Ta12ZrNb2 (I4/m)

Ta12ZrNb2 was derived from Ta4Nb (I4/m; itself a constructed crystal) by replacing 33.3% of the Nb by Zr in an ordered pattern.

How was it computed?
Structure relaxed by r2SCAN in the program VASP. Relaxed separately: PBEsol (VASP) and the machine-learned potential PET-OMat-S.

Computing times, on virtual CPUs of a shared Intel Xeon server
Method | k-points | One run
r2SCAN (VASP) | 6×6×6 | not given
r2SCAN (GPAW) | 6×6×6 | 45 min on 8 CPUs
PBEsol (VASP) | 6×6×6 | not given
MVS (VASP) | 6×6×6 | not given
PET-OMat-S | n/a | under 1 s on 1 CPU
PBEsol+DMFT (w2dynamics) | 6×6×6 | not given
One run is the wall time to compute the 15-atom cell from scratch, at fixed geometry with those k-points, plus any analysis of its bands, orbitals and charges, which differs between methods. DMFT's k-points and times are for primitive cells, which can have fewer atoms, and one run covers its bands and all the iterations of its loop.

The density of states is a broadened average over interpolated bands, and can be 20% or more from the value at the Fermi level itself. The k-mesh alone can make changes of about 3% in the density of states, so its trend here is hardly resolved.

What does the calculation predict?
Property | Method and value
Formation energy (eV/atom) | r2SCAN gives 0.044, PBEsol gives 0.037, PET-OMat-S gives 0.036
Volume per atom (Å³) | r2SCAN gives 18.37, PBEsol gives 17.88, PET-OMat-S gives 18.51
Bulk modulus (GPa) | PET-OMat-S gives 172
Density of states within 0.4 eV of E_F (states/eV per atom) | r2SCAN gives 1.34, PBEsol gives 1.38

It has no band gap in r2SCAN, and the states at the Fermi level are mainly Ta d. Dynamical mean-field theory (PBEsol+DMFT in w2dynamics; U = 3 eV and J = 0.48 eV on Nb d) describes the paramagnet at 600 K. Such results depend on U and J. The paramagnet is a Fermi liquid. It has a mass enhancement of 1.0 and no large unscreened d moment.

What is known of its stability?
At 0 K, PET-OMat-S finds no imaginary vibration at the zone centre. In r2SCAN it is unstable against its elements.

Where are the atoms?
The crystal is tetragonal, I4/m (No. 87), with a = 7.447 Å, c = 9.937 Å. Its sites are Zr 2a (0, 0, 0); Nb 4e (0, 0, 0.332); Ta 8h (0.202, 0.399, 0), 16i (0.304, 0.099, 0.170).